Relaxed point defects in Na2BaHgSb2 (Pmc21)

Each is one defect in a periodic cell, named by the atoms that it adds and removes. Nearby atoms may have rearranged, and its site needn't be the most stable one. Unless it was free, the lattice is the bulk crystal's, which may come from another functional.

Na in place of one Hg atom (Ba16Hg15Na33Sb32, charge -1), relaxed in r2SCAN+rVV10:
96
Lattice="-9.7298 9.0006 8.4322 -9.7298 9.0006 -8.4322 -9.7298 -9.0006 8.4322" pbc="T T T"
Na -12.12 9.593 -5.618
Na -9.773 7.471 -4.244
Sb -12.176 5.687 -3.514
Sb -7.301 5.722 -3.521
Sb -14.634 10.34 -3.108
Hg -12.17 2.82 -2.486
Hg -7.296 2.828 -2.472
Na -12.164 8.434 -1.572
Na -17.028 8.426 -1.49
Ba -14.606 5.054 -1.085
Ba -9.743 5.051 -1.101
Na -19.446 1.493 0.008
Na -14.611 1.491 0.007
Na -9.731 1.48 0.011
Na -4.864 1.477 0.01
Na -14.583 10.503 -0.029
Sb -17.03 3.284 0.732
Sb -12.163 3.269 0.688
Sb -7.298 3.269 0.694
Sb -17.028 12.257 0.698
Sb -19.477 7.686 1.1
Sb -14.58 7.686 1.098
Sb -9.719 7.673 1.119
Sb -19.454 16.655 1.11
Hg -12.162 6.185 1.731
Hg -17.031 15.149 1.715
Hg -7.301 6.178 1.754
Hg -17.029 6.219 1.851
Na -17.03 0.529 2.706
Na -7.299 0.564 2.727
Na -21.891 9.564 2.711
Na -17.026 9.551 2.742
Na -12.165 9.566 2.713
Na -12.22 0.583 2.801
Ba -19.494 3.942 3.125
Ba -14.567 3.943 3.125
Ba -9.735 3.945 3.112
Ba -4.863 3.95 3.111
Ba -19.463 12.921 3.117
Ba -14.596 12.925 3.117
Na -14.566 -1.529 4.195
Na -9.741 -1.504 4.21
Na -4.87 -1.508 4.206
Na -19.458 7.518 4.188
Na -14.596 7.52 4.187
Na -9.721 7.514 4.195
Sb -12.156 -3.311 4.922
Sb -7.301 -3.275 4.932
Sb -21.904 5.749 4.914
Sb -12.151 5.748 4.911
Sb -7.299 5.727 4.911
Sb -17.029 5.783 4.892
Sb -19.635 1.258 5.279
Sb -14.422 1.264 5.279
Sb -9.687 1.339 5.327
Sb -24.336 10.317 5.359
Sb -19.461 10.327 5.358
Sb -14.589 10.331 5.357
Hg -12.151 -6.179 5.949
Na -17.028 2.702 5.942
Hg -21.933 2.824 5.936
Hg -12.117 2.82 5.938
Hg -7.294 2.821 5.923
Hg -7.298 -6.174 5.989
Na -12.164 -0.565 6.864
Na -26.756 8.406 6.942
Na -21.898 8.431 6.942
Na -17.027 8.428 6.869
Na -12.157 8.423 6.944
Na -17.029 -0.69 6.989
Ba -14.588 -3.948 7.334
Ba -9.73 5.049 7.326
Ba -24.332 5.052 7.327
Ba -19.464 5.071 7.326
Ba -14.592 5.068 7.32
Ba -9.726 -3.944 7.352
Na -19.488 1.491 8.368
Na -14.569 1.491 8.368
Na -9.742 1.502 8.403
Sb -12.164 -5.733 9.123
Sb -21.892 3.28 9.13
Sb -17.028 3.26 9.14
Sb -12.163 3.28 9.129
Sb -24.333 7.652 9.546
Sb -14.61 -1.328 9.552
Sb -19.465 7.658 9.567
Sb -14.595 7.655 9.567
Hg -12.168 -2.814 10.161
Hg -17.032 6.134 10.151
Hg -21.895 6.16 10.183
Hg -12.163 6.161 10.182
Na -17.027 0.62 11.152
Ba -19.443 3.922 11.553
Ba -14.613 3.918 11.553
Na -14.606 -1.49 12.629
Sb -19.448 1.315 13.792
